Relaxed point defects in PCu3Se2S2 (Pmn21)

Each is one defect in a periodic cell, named by the atoms that it adds and removes. Nearby atoms may have rearranged, and its site needn't be the most stable one. Unless it was free, the lattice is the bulk crystal's, which may come from another functional.

P in place of one S atom (Cu24P9S15Se16, charge -1), relaxed in r2SCAN+rVV10:
64
Lattice="7.3294 6.479 -6.2164 7.3294 -6.479 -6.2164 -7.3294 6.479 -6.2164" pbc="T T T"
Se 7.324 5.337 -16.466
Cu 5.471 4.264 -15.435
Cu 9.165 4.254 -15.43
Se 3.655 1.142 -13.351
Se 11.003 1.147 -13.362
Se 3.675 7.631 -13.352
Se 7.312 0.917 -13.226
S 1.712 4.307 -13.186
S 5.584 4.288 -13.194
S 9.032 4.285 -13.186
S 1.721 10.782 -13.186
P 7.309 5.292 -12.504
Cu 3.661 5.381 -12.544
Cu 1.816 2.223 -12.324
Cu 5.503 2.217 -12.319
Cu 9.143 2.197 -12.324
Cu 1.826 8.701 -12.322
Se 7.326 5.337 -10.253
Se 7.318 -1.127 -10.249
Se 0.014 5.326 -10.244
Se 3.664 5.573 -10.157
Se 3.66 -0.914 -10.137
Se 10.986 -0.9 -10.146
S -1.945 2.185 -10.077
S 1.952 2.178 -10.089
S 5.374 2.185 -10.075
S 9.284 2.184 -10.078
S -1.947 8.652 -10.069
S 1.943 8.654 -10.081
Cu 0.005 1.11 -9.425
Cu 7.329 1.111 -9.429
P 3.659 1.177 -9.382
P 11.002 1.178 -9.381
Cu -0.005 7.566 -9.398
P 3.667 7.655 -9.388
Cu 5.493 -2.214 -9.21
Cu 9.153 -2.214 -9.216
Cu -1.833 4.261 -9.204
Cu 1.832 4.257 -9.2
Cu 5.481 4.269 -9.21
Cu 9.17 4.262 -9.212
Se 3.672 1.122 -7.136
Se 7.327 -5.564 -7.033
S 5.608 -2.178 -6.97
Se 0.02 0.908 -7.022
Se 7.327 0.927 -7.028
S -1.734 4.31 -6.961
P 1.791 4.254 -6.996
S 5.611 4.312 -6.965
P 7.319 -1.164 -6.274
Cu 3.653 -1.119 -6.323
P 0.08 5.249 -6.308
P 7.33 5.3 -6.281
Cu -3.658 5.372 -6.318
Cu 3.627 5.356 -6.33
Cu 5.507 -4.253 -6.101
Cu -1.807 2.226 -6.104
Cu 1.82 2.234 -6.105
Cu 5.498 2.228 -6.099
Se 3.667 -0.915 -3.925
S -1.946 2.189 -3.859
S 1.952 2.182 -3.866
Cu 0.001 1.113 -3.215
P 3.658 1.176 -3.162

P in place of one Se atom (Cu24P9S16Se15, charge -1), relaxed in r2SCAN+rVV10:
64
Lattice="7.3294 6.479 -6.2164 7.3294 -6.479 -6.2164 -7.3294 6.479 -6.2164" pbc="T T T"
Se 7.328 5.381 -16.458
Cu 5.501 4.266 -15.429
Cu 9.155 4.265 -15.426
Se 3.676 1.14 -13.357
Se 10.983 1.14 -13.358
Se 3.67 7.638 -13.355
Se 7.327 0.9 -13.246
S 1.717 4.301 -13.188
S 5.617 4.309 -13.187
S 9.036 4.309 -13.184
S 1.711 10.781 -13.188
Cu 3.674 5.374 -12.547
P 7.327 5.461 -12.543
Cu 1.828 2.216 -12.329
Cu 5.515 2.239 -12.317
Cu 9.143 2.237 -12.32
Cu 1.82 8.7 -12.323
Se 7.329 -1.14 -10.256
Se 7.329 5.336 -10.267
Se 0 5.329 -10.243
Se 3.663 -0.91 -10.147
Se 10.992 -0.909 -10.147
S -1.942 2.16 -10.079
S 1.943 2.163 -10.086
S 5.379 2.188 -10.073
S 9.277 2.189 -10.076
Se 3.652 5.569 -10.141
S -1.945 8.667 -10.078
S 1.941 8.669 -10.081
Cu 7.329 1.114 -9.435
P 3.662 1.179 -9.378
P 10.992 1.179 -9.378
Cu -0.001 7.587 -9.432
P 3.661 7.662 -9.389
Cu 5.488 -2.22 -9.217
Cu 9.17 -2.22 -9.215
Cu -0.007 1.083 -9.239
Cu -1.842 4.239 -9.203
Cu 1.842 4.237 -9.2
Cu 5.488 4.274 -9.219
Cu 9.168 4.272 -9.216
Se 3.659 1.162 -7.138
Se 7.325 -5.557 -7.033
S 5.608 -2.18 -6.974
P -0.005 0.931 -7.016
Se 7.326 0.908 -7.034
S -1.723 4.258 -6.955
S 1.719 4.26 -6.951
S 5.614 4.301 -6.975
P 7.327 -1.183 -6.275
Cu 3.653 -1.104 -6.333
P -0.003 5.277 -6.291
P 7.326 5.311 -6.27
Cu -3.662 5.365 -6.328
Cu 3.66 5.366 -6.328
Cu 5.498 -4.262 -6.107
Cu -1.684 2.106 -6.121
Cu 1.679 2.105 -6.127
Cu 5.508 2.223 -6.103
Se 3.673 -0.911 -3.926
S -1.955 2.177 -3.865
S 1.957 2.181 -3.871
Cu 0.002 1.09 -3.217
P 3.664 1.182 -3.172

P in place of one Cu atom (Cu23P9S16Se16, charge +2), relaxed in r2SCAN+rVV10:
64
Lattice="7.3294 6.479 -6.2164 7.3294 -6.479 -6.2164 -7.3294 6.479 -6.2164" pbc="T T T"
Se 7.322 5.436 -16.352
Cu 5.443 4.312 -15.392
Cu 9.224 4.318 -15.388
Se 3.691 1.145 -13.367
Se 10.977 1.157 -13.365
Se 7.329 0.891 -13.265
Se 3.609 7.608 -13.344
S 1.712 4.274 -13.186
S 5.579 4.295 -13.161
S 9.059 4.292 -13.16
S 1.702 10.803 -13.16
P 7.32 5.223 -12.501
Cu 3.622 5.369 -12.514
Cu 1.86 2.203 -12.309
Cu 5.543 2.208 -12.315
Cu 9.118 2.205 -12.315
Cu 1.792 8.717 -12.296
Se 7.331 -1.21 -10.263
Se 7.326 5.376 -10.28
Se 3.723 -0.921 -10.151
Se 10.932 -0.931 -10.154
Se -0.001 5.293 -10.238
S -2.196 2.154 -10.084
S 2.203 2.175 -10.097
S 5.544 2.191 -10.064
S 9.126 2.191 -10.063
Se 3.645 5.57 -10.128
S -1.923 8.689 -10.069
S 1.92 8.695 -10.058
P -0.067 1.254 -9.528
Cu 7.332 1.002 -9.401
P 10.771 1.132 -9.362
P 3.867 1.16 -9.384
Cu -0.001 7.562 -9.446
P 3.648 7.67 -9.394
Cu 5.492 -2.257 -9.201
Cu 9.166 -2.268 -9.203
Cu -1.843 4.209 -9.226
Cu 1.845 4.218 -9.224
Cu 5.481 4.299 -9.206
Cu 9.174 4.303 -9.201
Se 0.006 0.945 -7.151
Se 3.716 1.123 -7.143
Se 7.343 -5.501 -7.037
S 5.612 -2.218 -6.964
Se 7.328 0.881 -7.012
S -1.731 4.298 -6.985
S 1.721 4.313 -6.991
S 5.615 4.324 -6.951
P 7.325 -1.207 -6.267
Cu 3.696 -1.114 -6.312
P -0.007 5.289 -6.285
Cu -3.666 5.38 -6.325
Cu 3.66 5.39 -6.334
P 7.323 5.368 -6.339
Cu 5.504 -4.305 -6.079
Cu -1.859 2.219 -6.145
Cu 5.523 2.235 -6.095
Cu 1.894 2.254 -6.146
Se 3.682 -0.917 -3.921
S -1.961 2.169 -3.898
S 1.964 2.159 -3.905
Cu -0.002 1.145 -3.248
P 3.689 1.183 -3.177
